Relaxed surfaces of CaSnO3 (Pnma)

Miller indices refer to the conventional cell with roughly a = 5.7 Å, b = 7.9 Å, c = 5.5 Å. A slab's termination, or an adsorbate's site, needn't be the most stable one. Unless it was free, the lattice is the bulk crystal's, which may come from another functional.

A (121) slab with H added as an adsorbate (12 Ca, 1 H, 36 O and 12 Sn atoms), relaxed in r2SCAN with the first 36 atoms held:
61
Lattice="7.9183 0 0 -0.2412 11.1788 0 0 0 23.0403" pbc="T T F"
O 7.623 9.413 6.421
O 3.82 1.722 6.489
O 4.069 7.375 6.52
O 7.721 3.709 6.561
O 1.979 5.427 6.876
Ca 1.979 2.947 7.09
Ca 1.961 8.272 7.136
Ca 5.771 2.853 7.312
Ca 5.993 8.202 7.49
O 1.966 10.55 7.518
Sn -0.073 10.992 7.522
Sn 4.08 0.123 7.573
O 6.155 0.543 7.559
Sn 0.055 5.378 7.554
Sn 3.863 5.76 7.603
O 5.91 5.542 7.861
O 0.21 7.276 8.325
O 3.688 3.873 8.449
O 4.389 9.575 8.53
O 0.743 1.543 8.553
O 3.25 6.826 9.177
O 0.399 4.525 9.34
O 7.579 10.078 9.317
O 3.861 0.971 9.411
O 6.066 2.751 9.687
Ca 6.005 0.14 9.995
O 5.935 7.756 10.063
Ca 1.895 0.074 10.209
Sn 0.121 2.773 10.27
Sn 4.08 2.773 10.27
Ca 6.264 5.473 10.331
Sn 0 8.363 10.27
Sn 3.959 8.363 10.27
Ca 2.154 5.407 10.545
O 1.983 8.97 10.477
O 2.093 2.796 10.853
O 4.307 4.596 11.143
O 7.76 1.002 11.197
O 0.368 6.699 11.381
O 4.653 9.912 11.391
O 7.397 3.958 11.913
O 4.453 1.715 12.095
O 3.683 7.238 12.053
O 7.683 9.413 12.236
O 1.985 11.173 12.625
Ca 1.957 8.578 12.93
Sn 4.02 11.038 12.944
Sn 0.167 0.153 12.986
O 2.073 5.061 12.994
Sn 4.134 5.418 13.004
Sn 0.072 5.61 13.111
Ca 5.695 8.497 13.143
Ca 2.387 2.72 13.228
O 5.994 6.213 13.158
Ca 6.206 2.602 13.458
O 6.154 0.145 13.651
O 0.454 1.82 13.983
O 3.769 9.425 14.027
O 4.363 3.798 14.078
O 0.486 7.355 14.277
H 0.636 7.113 15.197

A (121) slab with H added as an adsorbate (12 Ca, 1 H, 36 O and 12 Sn atoms, net moment 1 μB), relaxed in r2SCAN with the first 36 atoms held:
61
Lattice="7.9183 0 0 -0.2412 11.1788 0 0 0 23.0403" pbc="T T F"
O 7.623 9.413 6.421
O 3.82 1.722 6.489
O 4.069 7.375 6.52
O 7.721 3.709 6.561
O 1.979 5.427 6.876
Ca 1.979 2.947 7.09
Ca 1.961 8.272 7.136
Ca 5.771 2.853 7.312
Ca 5.993 8.202 7.49
O 1.966 10.55 7.518
Sn -0.073 10.992 7.522
Sn 4.08 0.123 7.573
O 6.155 0.543 7.559
Sn 0.055 5.378 7.554
Sn 3.863 5.76 7.603
O 5.91 5.542 7.861
O 0.21 7.276 8.325
O 3.688 3.873 8.449
O 4.389 9.575 8.53
O 0.743 1.543 8.553
O 3.25 6.826 9.177
O 0.399 4.525 9.34
O 7.579 10.078 9.317
O 3.861 0.971 9.411
O 6.066 2.751 9.687
Ca 6.005 0.14 9.995
O 5.935 7.756 10.063
Ca 1.895 0.074 10.209
Sn 0.121 2.773 10.27
Sn 4.08 2.773 10.27
Ca 6.264 5.473 10.331
Sn 0 8.363 10.27
Sn 3.959 8.363 10.27
Ca 2.154 5.407 10.545
O 1.983 8.97 10.477
O 2.093 2.796 10.853
O 4.306 4.597 11.119
O 7.764 1.002 11.186
O 0.371 6.708 11.393
O 4.65 9.916 11.383
O 7.402 3.953 11.893
O 3.657 7.243 12.042
O 4.453 1.723 12.102
O 7.682 9.436 12.215
O 1.987 11.172 12.62
Ca 1.945 8.575 12.925
Sn 4.021 11.04 12.938
Sn 0.17 0.162 12.975
O 2.093 5.08 12.959
Sn 4.134 5.435 12.968
O 5.976 6.245 13.044
Ca 5.724 8.509 13.145
Ca 2.384 2.749 13.227
Sn 0.057 5.597 13.154
Ca 6.22 2.629 13.462
O 6.158 0.151 13.641
O 0.465 1.816 13.98
O 3.773 9.428 14.02
O 4.376 3.836 14.066
O 0.412 7.434 14.25
H 0.542 7.207 15.176

A (121) slab with H added as an adsorbate (12 Ca, 1 H, 36 O and 12 Sn atoms), relaxed in r2SCAN with the first 36 atoms held:
61
Lattice="7.9183 0 0 -0.2412 11.1788 0 0 0 23.0403" pbc="T T F"
O 7.623 9.413 6.421
O 3.82 1.722 6.489
O 4.069 7.375 6.52
O 7.721 3.709 6.561
O 1.979 5.427 6.876
Ca 1.979 2.947 7.09
Ca 1.961 8.272 7.136
Ca 5.771 2.853 7.312
Ca 5.993 8.202 7.49
O 1.966 10.55 7.518
Sn -0.073 10.992 7.522
Sn 4.08 0.123 7.573
O 6.155 0.543 7.559
Sn 0.055 5.378 7.554
Sn 3.863 5.76 7.603
O 5.91 5.542 7.861
O 0.21 7.276 8.325
O 3.688 3.873 8.449
O 4.389 9.575 8.53
O 0.743 1.543 8.553
O 3.25 6.826 9.177
O 0.399 4.525 9.34
O 7.579 10.078 9.317
O 3.861 0.971 9.411
O 6.066 2.751 9.687
Ca 6.005 0.14 9.995
O 5.935 7.756 10.063
Ca 1.895 0.074 10.209
Sn 0.121 2.773 10.27
Sn 4.08 2.773 10.27
Ca 6.264 5.473 10.331
Sn 0 8.363 10.27
Sn 3.959 8.363 10.27
Ca 2.154 5.407 10.545
O 1.983 8.97 10.477
O 2.093 2.796 10.853
O 4.3 4.605 11.146
O 7.776 1.019 11.253
O 0.38 6.67 11.282
O 4.584 9.947 11.351
O 7.395 4.02 11.975
O 4.497 1.695 12.072
O 3.54 7.203 12.057
O 7.689 9.423 12.172
O 2.046 11.04 12.849
Ca 1.785 8.526 12.929
O 2.03 5.009 12.995
Sn 4.112 5.446 12.991
Sn 0.093 5.696 13.042
Sn 4.104 10.97 12.969
Sn 0.208 0.18 13.066
O 5.98 6.223 13.115
Ca 2.427 2.714 13.249
H 3.998 8.373 13.201
Ca 6.184 2.621 13.439
Ca 6.337 8.44 13.715
O 6.192 0.007 13.793
O 3.999 9.039 13.937
O 0.437 1.924 13.967
O 4.366 3.841 14.072
O 0.357 7.292 14.165

A (121) slab (12 Ca, 36 O and 12 Sn atoms), relaxed in r2SCAN with the first 36 atoms held:
60
Lattice="7.9183 0 0 -0.2412 11.1788 0 0 0 23.0403" pbc="T T F"
O 7.623 9.413 6.421
O 3.82 1.722 6.489
O 4.069 7.375 6.52
O 7.721 3.709 6.561
O 1.979 5.427 6.876
Ca 1.979 2.947 7.09
Ca 1.961 8.272 7.136
Ca 5.771 2.853 7.312
Ca 5.993 8.202 7.49
O 1.966 10.55 7.518
Sn -0.073 10.992 7.522
Sn 4.08 0.123 7.573
O 6.155 0.543 7.559
Sn 0.055 5.378 7.554
Sn 3.863 5.76 7.603
O 5.91 5.542 7.861
O 0.21 7.276 8.325
O 3.688 3.873 8.449
O 4.389 9.575 8.53
O 0.743 1.543 8.553
O 3.25 6.826 9.177
O 0.399 4.525 9.34
O 7.579 10.078 9.317
O 3.861 0.971 9.411
O 6.066 2.751 9.687
Ca 6.005 0.14 9.995
O 5.935 7.756 10.063
Ca 1.895 0.074 10.209
Sn 0.121 2.773 10.27
Sn 4.08 2.773 10.27
Ca 6.264 5.473 10.331
Sn 0 8.363 10.27
Sn 3.959 8.363 10.27
Ca 2.154 5.407 10.545
O 1.983 8.97 10.477
O 2.093 2.796 10.853
O 4.299 4.577 11.128
O 7.759 1.022 11.201
O 0.339 6.649 11.224
O 4.67 9.898 11.365
O 7.416 4.004 11.987
O 3.531 7.152 12.012
O 4.471 1.675 12.09
O 7.707 9.449 12.216
O 2.248 0.007 12.676
Sn 4.053 10.967 12.937
Sn 0.184 0.167 12.986
O 2.004 5.003 12.98
Sn 4.079 5.422 12.968
Sn 0.072 5.733 13.02
O 5.952 6.175 13.026
Ca 1.923 8.521 13.05
Ca 2.386 2.693 13.228
Ca 6.18 2.599 13.449
Ca 5.946 8.456 13.395
O 6.179 0.119 13.663
O 0.436 1.836 13.98
O 3.846 9.352 14.02
O 4.338 3.822 14.051
O 0.301 7.309 14.122

A (121) slab with H added as an adsorbate (12 Ca, 1 H, 36 O and 12 Sn atoms, net moment 1 μB), relaxed in HSE06+D4 with the first 36 atoms held:
61
Lattice="7.9183 0 0 -0.2412 11.1788 0 0 0 23.0403" pbc="T T F"
O 7.623 9.413 6.421
O 3.82 1.722 6.489
O 4.069 7.375 6.52
O 7.721 3.709 6.561
O 1.979 5.427 6.876
Ca 1.979 2.947 7.09
Ca 1.961 8.272 7.136
Ca 5.771 2.853 7.312
Ca 5.993 8.202 7.49
O 1.966 10.55 7.518
Sn -0.073 10.992 7.522
Sn 4.08 0.123 7.573
O 6.155 0.543 7.559
Sn 0.055 5.378 7.554
Sn 3.863 5.76 7.603
O 5.91 5.542 7.861
O 0.21 7.276 8.325
O 3.688 3.873 8.449
O 4.389 9.575 8.53
O 0.743 1.543 8.553
O 3.25 6.826 9.177
O 0.399 4.525 9.34
O 7.579 10.078 9.317
O 3.861 0.971 9.411
O 6.066 2.751 9.687
Ca 6.005 0.14 9.995
O 5.935 7.756 10.063
Ca 1.895 0.074 10.209
Sn 0.121 2.773 10.27
Sn 4.08 2.773 10.27
Ca 6.264 5.473 10.331
Sn 0 8.363 10.27
Sn 3.959 8.363 10.27
Ca 2.154 5.407 10.545
O 1.983 8.97 10.477
O 2.093 2.796 10.853
O 4.305 4.601 11.099
O 7.78 0.994 11.154
O 0.367 6.703 11.366
O 4.647 9.92 11.363
O 7.403 3.938 11.899
O 3.666 7.256 12.038
O 4.433 1.737 12.111
O 7.678 9.437 12.209
O 1.983 11.153 12.596
Sn 0.169 0.167 12.936
O 2.103 5.093 12.926
Sn 4.14 5.443 12.933
Ca 1.955 8.594 12.914
Sn 4.018 11.048 12.9
O 5.977 6.25 13.019
Sn 0.063 5.607 13.116
Ca 5.712 8.51 13.112
Ca 2.379 2.774 13.209
O 6.158 0.171 13.596
Ca 6.228 2.63 13.57
O 0.479 1.796 13.965
O 3.784 9.452 13.993
O 4.373 3.869 14.056
O 0.444 7.42 14.224
H 0.569 7.182 15.144

A (121) slab (12 Ca, 36 O and 12 Sn atoms), relaxed in HSE06+D4 with the first 36 atoms held:
60
Lattice="7.9183 0 0 -0.2412 11.1788 0 0 0 23.0403" pbc="T T F"
O 7.623 9.413 6.421
O 3.82 1.722 6.489
O 4.069 7.375 6.52
O 7.721 3.709 6.561
O 1.979 5.427 6.876
Ca 1.979 2.947 7.09
Ca 1.961 8.272 7.136
Ca 5.771 2.853 7.312
Ca 5.993 8.202 7.49
O 1.966 10.55 7.518
Sn -0.073 10.992 7.522
Sn 4.08 0.123 7.573
O 6.155 0.543 7.559
Sn 0.055 5.378 7.554
Sn 3.863 5.76 7.603
O 5.91 5.542 7.861
O 0.21 7.276 8.325
O 3.688 3.873 8.449
O 4.389 9.575 8.53
O 0.743 1.543 8.553
O 3.25 6.826 9.177
O 0.399 4.525 9.34
O 7.579 10.078 9.317
O 3.861 0.971 9.411
O 6.066 2.751 9.687
Ca 6.005 0.14 9.995
O 5.935 7.756 10.063
Ca 1.895 0.074 10.209
Sn 0.121 2.773 10.27
Sn 4.08 2.773 10.27
Ca 6.264 5.473 10.331
Sn 0 8.363 10.27
Sn 3.959 8.363 10.27
Ca 2.154 5.407 10.545
O 1.983 8.97 10.477
O 2.093 2.796 10.853
O 4.299 4.581 11.102
O 7.762 1.022 11.177
O 0.344 6.649 11.2
O 4.667 9.898 11.35
O 7.432 3.999 11.983
O 3.565 7.171 12.02
O 4.455 1.684 12.073
O 7.7 9.447 12.207
O 2.24 0.003 12.648
O 2.016 5.015 12.937
Sn 4.091 5.422 12.929
Sn 4.041 10.978 12.9
Sn 0.177 0.168 12.951
Sn 0.083 5.734 12.982
O 5.963 6.165 12.975
Ca 1.926 8.526 13.047
Ca 2.371 2.711 13.208
Ca 5.907 8.449 13.318
Ca 6.175 2.596 13.428
O 6.167 0.147 13.6
O 0.436 1.822 13.95
O 4.341 3.838 14.019
O 3.841 9.379 13.991
O 0.328 7.28 14.098

A (121) slab with H added as an adsorbate (12 Ca, 1 H, 36 O and 12 Sn atoms, net moment 1 μB), relaxed in HSE06+D4 with the first 36 atoms held:
61
Lattice="7.9183 0 0 -0.2412 11.1788 0 0 0 23.0403" pbc="T T F"
O 7.623 9.413 6.421
O 3.82 1.722 6.489
O 4.069 7.375 6.52
O 7.721 3.709 6.561
O 1.979 5.427 6.876
Ca 1.979 2.947 7.09
Ca 1.961 8.272 7.136
Ca 5.771 2.853 7.312
Ca 5.993 8.202 7.49
O 1.966 10.55 7.518
Sn -0.073 10.992 7.522
Sn 4.08 0.123 7.573
O 6.155 0.543 7.559
Sn 0.055 5.378 7.554
Sn 3.863 5.76 7.603
O 5.91 5.542 7.861
O 0.21 7.276 8.325
O 3.688 3.873 8.449
O 4.389 9.575 8.53
O 0.743 1.543 8.553
O 3.25 6.826 9.177
O 0.399 4.525 9.34
O 7.579 10.078 9.317
O 3.861 0.971 9.411
O 6.066 2.751 9.687
Ca 6.005 0.14 9.995
O 5.935 7.756 10.063
Ca 1.895 0.074 10.209
Sn 0.121 2.773 10.27
Sn 4.08 2.773 10.27
Ca 6.264 5.473 10.331
Sn 0 8.363 10.27
Sn 3.959 8.363 10.27
Ca 2.154 5.407 10.545
O 1.983 8.97 10.477
O 2.093 2.796 10.853
O 4.308 4.599 11.097
O 7.768 1.001 11.162
O 0.368 6.705 11.37
O 4.651 9.916 11.362
O 7.403 3.949 11.882
O 3.663 7.249 12.034
O 4.438 1.726 12.091
O 7.683 9.438 12.21
O 1.987 11.161 12.598
Sn 0.17 0.166 12.942
O 2.102 5.092 12.928
Sn 4.14 5.436 12.934
Ca 1.954 8.585 12.913
Sn 4.021 11.043 12.902
O 5.977 6.246 13.013
Sn 0.061 5.601 13.121
Ca 5.718 8.507 13.11
Ca 2.379 2.768 13.213
Ca 6.217 2.629 13.445
O 6.156 0.169 13.586
O 0.47 1.809 13.947
O 4.374 3.848 14.032
O 3.784 9.444 13.989
O 0.433 7.42 14.225
H 0.548 7.185 15.147
